Relaxed point defects in FeAl3Si2 (Pbcn)

Each is one defect in a periodic cell, named by the atoms that it adds and removes. Nearby atoms may have rearranged, and its site needn't be the most stable one. Unless it was free, the lattice is the bulk crystal's, which may come from another functional.

One interstitial H atom (Al24Fe8HSi16), relaxed in r2SCAN with the lattice free:
49
Lattice="-6.0103 -6.0152 0.0009 -0.0035 -6.0102 -9.4485 0.0162 -24.074 -18.876" pbc="T T T"
Al -5.134 -33.889 -27.025
Si -4.998 -32.057 -25.05
Al -0.82 -27.888 -24.896
Al -5.993 -30.068 -23.598
Al -2.983 -27.055 -23.599
Al -3.827 -29.269 -22.293
Si -2.018 -25.076 -22.161
Fe -5.984 -30.135 -21.251
Fe -2.99 -27.136 -21.249
Si -5.011 -28.094 -20.348
Si -3.971 -25.091 -20.337
Al -2.138 -23.248 -20.177
Al -5.981 -30.062 -18.893
Al -2.98 -27.057 -18.888
Al -3.823 -24.857 -17.568
Al -4.985 -21.999 -17.492
Si -1.999 -23.037 -17.432
Si -0.939 -20.035 -17.429
Fe -5.98 -24 -16.508
Fe -2.966 -20.999 -16.512
Si -5.016 -20.036 -15.585
Si -3.92 -23.073 -15.517
Al -2.127 -18.858 -15.466
Al -0.811 -15.824 -15.447
Al -5.977 -18.043 -14.164
Al -2.987 -15.043 -14.163
Al -5.138 -20.241 -12.866
Al -3.837 -17.234 -12.84
Si -0.962 -16.07 -12.7
Si -2.006 -13.061 -12.687
Fe -5.995 -18.104 -11.8
Fe -2.992 -15.099 -11.801
Si -5.042 -16.041 -10.902
Si -3.972 -13.054 -10.916
Al -0.816 -14.232 -10.736
Al -2.148 -11.212 -10.739
Al -5.995 -18.042 -9.434
Al -2.97 -15.02 -9.441
H -0.089 -8.846 -8.658
Al -3.843 -12.84 -8.13
Si -2.009 -10.998 -7.965
Si -1.098 -7.844 -7.987
Fe -5.998 -11.978 -7.088
Fe -2.968 -8.944 -7.086
Si -3.963 -10.996 -6.192
Al -2.172 -6.788 -5.943
Al -5.148 -8.206 -3.438
Si -0.973 -4.04 -3.268
Al -0.868 -2.163 -1.354

One interstitial C atom (Al36CFe12Si24), relaxed in r2SCAN with the lattice free:
73
Lattice="-12.0499 6.0349 -0.0278 -6.0304 12.0587 -0.0108 6.0072 -12.0619 -9.4497" pbc="T T T"
Al -0.066 -6.051 -9.459
Al -9.075 2.953 -9.481
Al 2.109 -6.85 -8.161
Al 0.817 -3.857 -8.159
Al -5.142 -3.841 -8.188
Al -5.259 2.219 -8.179
Al -9.891 5.193 -8.19
Si -7.021 -1.999 -8.087
Si -2.06 -4.968 -8.026
Si -8.049 1.013 -8.038
Si -1.773 1.293 -8.033
Si -7.058 4.035 -8.032
Si -0.975 -2.035 -7.946
Al -3.86 -0.783 -7.832
Fe -0.03 -5.99 -7.09
Fe -3.033 -2.973 -7.082
Fe -6.071 0.044 -7.127
Fe -9.07 3.065 -7.11
Fe -3.045 3.058 -7.11
Fe -12.071 6.078 -7.111
Si 2.012 -5.015 -6.212
Si -5.142 -2.07 -6.186
Si 0.966 -2.011 -6.183
Si -4.017 1.065 -6.197
Si -5.083 4.026 -6.195
Si -10.023 7.028 -6.222
Al -8.203 -0.827 -6.105
Al -6.907 2.198 -6.054
Al -8.205 5.211 -6.051
Al -0.875 -3.863 -6.019
Al -2.119 -0.798 -5.963
Al -12.9 8.227 -5.955
Al -6.051 -0.02 -4.788
Al -9.075 9.022 -4.756
Al -9.045 3.004 -4.746
Al -3.031 3.066 -4.74
Al -11.995 6.023 -4.736
Al -6.037 6.016 -4.739
Al -11.398 9.689 -3.616
Al -3.868 0.84 -3.52
Al 0.827 -2.265 -3.434
Al -5.211 3.813 -3.448
Al -9.881 6.801 -3.422
Al -3.866 6.803 -3.419
Si -2.009 -1.082 -3.287
Si -7.052 1.938 -3.286
Si -8.074 4.975 -3.26
Si -7.047 7.957 -3.287
Si -14.126 11.016 -3.321
Si -1.063 1.88 -3.185
Fe -12.086 11.949 -2.472
Fe -9.058 2.914 -2.385
Fe -3.056 2.889 -2.371
Fe -6.047 5.932 -2.375
Fe -9.075 8.922 -2.425
Fe -0.049 -0.119 -2.347
Si -10.099 10.919 -1.926
Si -5.101 1.981 -1.553
Si -10.036 4.949 -1.486
Si -4.021 4.982 -1.462
Si -11.077 8.005 -1.484
Si -5.055 7.966 -1.459
Al -6.907 3.808 -1.308
Al -6.843 9.777 -1.327
Al -12.94 9.877 -1.346
Al -14.166 12.794 -1.276
Al -2.248 0.725 -1.158
Al -8.243 6.888 -1.248
C -9.615 11.461 -0.263
Al -11.674 12.015 -0.091
Al -3.055 3.048 -0.024
Al -9.06 9.421 -0.039
Al -18.054 18.053 -0.041

One interstitial B atom (Al36BFe12Si24), relaxed in r2SCAN with the lattice free:
73
Lattice="-12.0479 6.0578 0.0572 -6.0513 12.0609 0.0552 6.0822 -12.0886 -9.5218" pbc="T T T"
Al 3.056 -9.061 -9.453
Al -6.032 0.014 -9.416
Al -3.805 -0.855 -8.266
Al 2.217 -6.874 -8.152
Al -5.116 -3.854 -8.205
Al 0.925 -3.896 -8.168
Si -0.867 -2.115 -8.15
Al -5.168 2.218 -8.107
Al -9.837 5.179 -8.115
Si -1.961 -5.047 -8.033
Si -6.944 -1.993 -7.96
Si -8.013 1.018 -7.953
Si -1.95 1.011 -8.012
Si -6.979 4.026 -7.967
Fe -2.951 -2.998 -7.176
Fe 0.059 -6.002 -7.115
Fe -5.938 0.048 -7.068
Fe -8.991 3.05 -7.06
Fe -11.992 6.085 -7.08
Fe -2.96 3.012 -7.025
Si -4.939 -1.954 -6.251
Al -1.986 -0.946 -6.28
Si -3.889 0.955 -6.267
Si 2.079 -5.043 -6.186
Si 1.022 -2.031 -6.191
Si -9.955 7.036 -6.177
Al -0.811 -3.844 -6.055
Si -5.013 4.016 -6.128
Al -8.116 -0.801 -5.969
Al -6.835 2.173 -5.973
Al -8.145 5.187 -5.999
Al -12.838 8.254 -5.958
Al -3.011 -2.95 -4.785
B -3.337 -0.342 -4.755
Al -5.884 -0.037 -4.688
Al -9.001 3.002 -4.695
Al -2.957 3 -4.668
Al -12.007 6.045 -4.709
Al -6.008 6.01 -4.696
Al 0.878 -2.233 -3.474
Al -5.168 3.804 -3.39
Al -9.853 6.843 -3.428
Al -3.867 6.818 -3.397
Si -8.048 4.992 -3.267
Si -7.015 7.994 -3.255
Al -11.212 9.835 -3.345
Si -2.101 -1.006 -3.212
Al -3.954 0.905 -3.156
Si -6.984 1.964 -3.25
Si -0.987 1.951 -3.236
Si -14.082 11.049 -3.168
Fe -0.045 -0.09 -2.408
Fe -9.054 8.987 -2.356
Fe -3.012 2.938 -2.293
Fe -9.027 2.955 -2.331
Fe -6.027 5.951 -2.333
Fe -12.085 11.992 -2.24
Si -10.011 4.995 -1.437
Si -3.997 4.993 -1.417
Si -11.068 7.985 -1.437
Si -5.047 7.982 -1.435
Si -10.067 11.004 -1.373
Si -5.11 2.063 -1.308
Al -6.904 3.848 -1.28
Al -8.183 6.811 -1.285
Al -6.863 9.803 -1.301
Al -2.136 0.82 -1.215
Al -12.906 9.854 -1.188
Al -14.239 12.888 -1.215
Al -6.019 6.014 0.037
Al -9.022 9 0.001
Al -15.081 15.081 0.092
Al -18.044 18.048 0.076

One interstitial N atom (Al36Fe12NSi24), relaxed in r2SCAN with the lattice free:
73
Lattice="-12.0414 6.0256 -0.0788 -6.0217 12.049 -0.064 5.9729 -12.0234 -9.3865" pbc="T T T"
Al -0.03 -6.024 -9.367
Al -9.043 2.982 -9.449
Al -5.439 -3.61 -8.418
Al -9.933 5.206 -8.272
Al -3.911 -0.743 -8.154
Al -5.256 2.271 -8.187
Al 2.124 -6.781 -8.09
Al 0.796 -3.783 -8.114
Si -2.063 -4.923 -7.985
Si -7.132 -1.86 -8.012
Si -1.051 -1.925 -8.027
Si -8.103 1.07 -8
Si -2.116 1.069 -8.004
Si -7.082 4.118 -7.916
Fe -12.116 6.16 -7.254
Fe -3.089 -2.867 -7.166
Fe -6.089 0.12 -7.118
Fe -3.081 3.135 -7.102
Fe -9.094 3.171 -7.083
Fe -0.099 -5.899 -7.005
Si -10.194 7.246 -6.737
Si -5.082 -1.969 -6.218
Si 0.901 -1.951 -6.2
Si -4.059 1.089 -6.218
Si -5.096 4.092 -6.195
Al -12.932 8.262 -6.151
Si 1.959 -4.933 -6.106
Al -0.861 -3.744 -6.012
Al -2.185 -0.811 -5.981
Al -8.265 -0.735 -6.008
Al -6.915 2.233 -6.03
Al -8.363 5.382 -5.904
N -9.708 6.745 -5.14
Al -11.822 6.075 -4.873
Al -6.049 0.008 -4.766
Al -9.089 8.76 -4.848
Al -9.061 3.032 -4.723
Al -3.037 3.034 -4.749
Al -6.066 6.064 -4.716
Al -11.179 9.869 -3.551
Al -3.866 0.807 -3.491
Al 0.782 -2.217 -3.43
Al -5.199 3.834 -3.435
Al -3.891 6.848 -3.415
Si -13.027 8.001 -3.383
Si -14.095 11.033 -3.382
Si -2.014 -1.065 -3.348
Si -7.02 1.998 -3.294
Al -9.828 6.745 -3.284
Si -7.01 8.041 -3.31
Si -7.973 4.897 -3.162
Fe -12.05 11.995 -2.476
Fe -0.006 -0.064 -2.394
Fe -3.029 2.953 -2.395
Fe -9.052 8.957 -2.448
Fe -9.037 2.93 -2.35
Fe -6.025 5.962 -2.34
Si -11.12 8.046 -1.598
Si -10.012 11.036 -1.596
Si -5.038 1.977 -1.5
Si -10.047 4.924 -1.517
Si -3.996 4.995 -1.465
Al -2.184 0.801 -1.358
Si -5.06 8.02 -1.431
Al -12.93 9.881 -1.423
Al -6.891 9.85 -1.381
Al -14.204 12.838 -1.395
Al -8.135 6.852 -1.293
Al -6.816 3.773 -1.222
Al -0.025 0.009 -0.053
Al -9.068 9.076 -0.108
Al -12.022 12.063 -0.104
Al -3.021 3.003 -0.023

One interstitial O atom (Al36Fe12OSi24), relaxed in r2SCAN with the lattice free:
73
Lattice="-12.0635 6.0499 -0.0635 -6.0455 12.0723 -0.0559 6.0084 -12.0469 -9.388" pbc="T T T"
Al -6.092 0.066 -9.463
Al 2.964 -8.989 -9.401
Al -0.028 -6.014 -9.375
Al -9.066 3.014 -9.441
Al -5.395 -3.627 -8.371
Al -3.927 -0.743 -8.194
Al -5.239 2.266 -8.162
Al -9.947 5.22 -8.239
Al 2.132 -6.789 -8.076
Al 0.816 -3.793 -8.094
Si -2.052 -4.944 -7.989
Si -7.119 -1.865 -8.003
Si -1.02 -1.946 -8.019
Si -8.108 1.084 -7.981
Si -2.08 1.109 -8.03
Si -7.058 4.096 -7.966
Fe -12.098 6.189 -7.191
Fe -3.084 -2.88 -7.128
Fe -6.086 0.124 -7.098
Fe -3.073 3.139 -7.091
Fe -9.092 3.168 -7.075
Fe -0.069 -5.924 -7.014
Si -10.16 7.243 -6.639
Si 0.921 -1.961 -6.173
Si -5.098 -1.943 -6.21
Si -4.055 1.093 -6.197
Si -5.095 4.091 -6.175
Si 1.986 -4.957 -6.103
Al -2.242 -0.717 -6.11
Al -12.935 8.302 -6.105
Al -0.873 -3.777 -6.001
Al -8.257 -0.738 -5.993
Al -6.91 2.247 -6.016
Al -8.24 5.268 -5.963
O -9.477 6.515 -5.242
Al -2.978 -2.871 -4.752
Al -0.125 -0.054 -4.748
Al -6.046 0.026 -4.739
Al -9.067 3.033 -4.711
Al -3.038 3.032 -4.732
Al -6.051 6.075 -4.708
Al -11.248 9.885 -3.522
Al 0.82 -2.221 -3.411
Al -3.886 0.827 -3.445
Al -5.206 3.841 -3.427
Al -9.849 6.783 -3.436
Al -3.897 6.86 -3.407
Si -2.077 -0.986 -3.255
Si -7.029 2.008 -3.276
Si -13.068 8.052 -3.342
Si -7.027 8.051 -3.307
Si -14.119 11.058 -3.336
Si -7.993 4.924 -3.177
Fe -9.083 8.979 -2.457
Fe 0 -0.053 -2.399
Fe -3.033 2.965 -2.371
Fe -12.09 12.024 -2.437
Fe -9.052 2.951 -2.34
Fe -6.037 5.981 -2.336
Si -11.11 8.04 -1.584
Si -5.052 1.99 -1.472
Si -10.043 4.985 -1.512
Si -4.013 5.015 -1.464
Si -10.081 11.049 -1.534
Si -5.079 8.038 -1.434
Al -12.941 9.898 -1.37
Al -6.904 9.868 -1.372
Al -14.249 12.887 -1.372
Al -2.193 0.833 -1.301
Al -8.19 6.857 -1.327
Al -6.846 3.8 -1.235
Al -9.078 9.07 -0.092
Al -0.005 0.005 -0.04

One interstitial F atom (Al36FFe12Si24), relaxed in r2SCAN with the lattice free:
73
Lattice="-12.0897 5.9993 -0.0265 -6.0236 12.041 -0.0199 6.0062 -12.0341 -9.4316" pbc="T T T"
Al -5.247 -3.825 -8.17
Al -5.201 2.21 -8.18
Al -10.091 5.079 -8.215
Al 2.18 -6.798 -8.133
Si -1.541 -4.448 -8.087
Al 0.929 -3.791 -8.133
Al -3.908 -0.763 -8.146
Si -7.062 -1.977 -8.027
Si -1.046 -1.959 -8.045
Si -8.094 1.016 -8.001
Si -2.083 1.051 -7.999
Si -7.001 4.058 -8.006
Fe -12.119 6.064 -7.158
Fe 0.002 -5.92 -7.078
Fe -3.052 -2.925 -7.115
Fe -6.068 0.072 -7.109
Fe -9.069 3.1 -7.127
Fe -3.032 3.098 -7.105
Si -10.02 7.019 -6.281
Si -5.092 -1.979 -6.212
Si 0.95 -1.973 -6.163
Si -4.038 1.055 -6.192
Si -5.06 4.061 -6.211
Si 2.03 -4.962 -6.143
Al -6.901 2.22 -6.053
Al -8.229 5.288 -6.134
Al -12.958 8.234 -6.085
Al -8.228 -0.811 -6.036
Al -2.184 -0.815 -6.02
Al -0.784 -3.757 -5.87
Al -6.064 0.004 -4.752
Al -9.034 3.081 -4.753
Al -12.051 6.076 -4.793
Al -9.118 8.968 -4.771
Al -3.031 3.025 -4.749
Al -6.101 5.973 -4.732
Al 0.745 -2.234 -3.608
Al -3.901 0.819 -3.469
Al -3.878 6.865 -3.478
Al -11.252 9.829 -3.471
Al -5.194 3.815 -3.44
Al -9.923 6.762 -3.391
Si -2.069 -1.029 -3.335
Si -7.036 1.987 -3.292
Si -1.003 1.989 -3.287
Si -7.013 8.022 -3.335
Si -14.114 10.995 -3.332
Si -8.132 5.03 -3.244
Fe -0.041 -0.071 -2.4
Fe -9.077 2.934 -2.389
Fe -3.031 2.952 -2.393
Fe -6.034 5.985 -2.366
Fe -9.084 8.949 -2.397
Fe -12.084 11.977 -2.416
Si -5.067 1.985 -1.477
Si -3.98 4.999 -1.499
Si -11.151 7.991 -1.518
Si -5.016 8.009 -1.453
Si -10.059 11.034 -1.523
Si -10.588 4.456 -1.418
Al -6.992 9.841 -1.365
Al -14.245 12.812 -1.379
Al -2.219 0.807 -1.345
Al -6.881 3.833 -1.334
Al -8.062 6.97 -1.31
Al -12.951 9.84 -1.345
Al -9.158 9.118 -0.053
Al -6.134 12.063 -0.052
Al -3.023 3.021 -0.023
F -9.068 6.021 -0.036
Al -5.935 6.021 -0.015
Al -12.079 12.042 -0.046
Al -15.001 14.965 -0.04
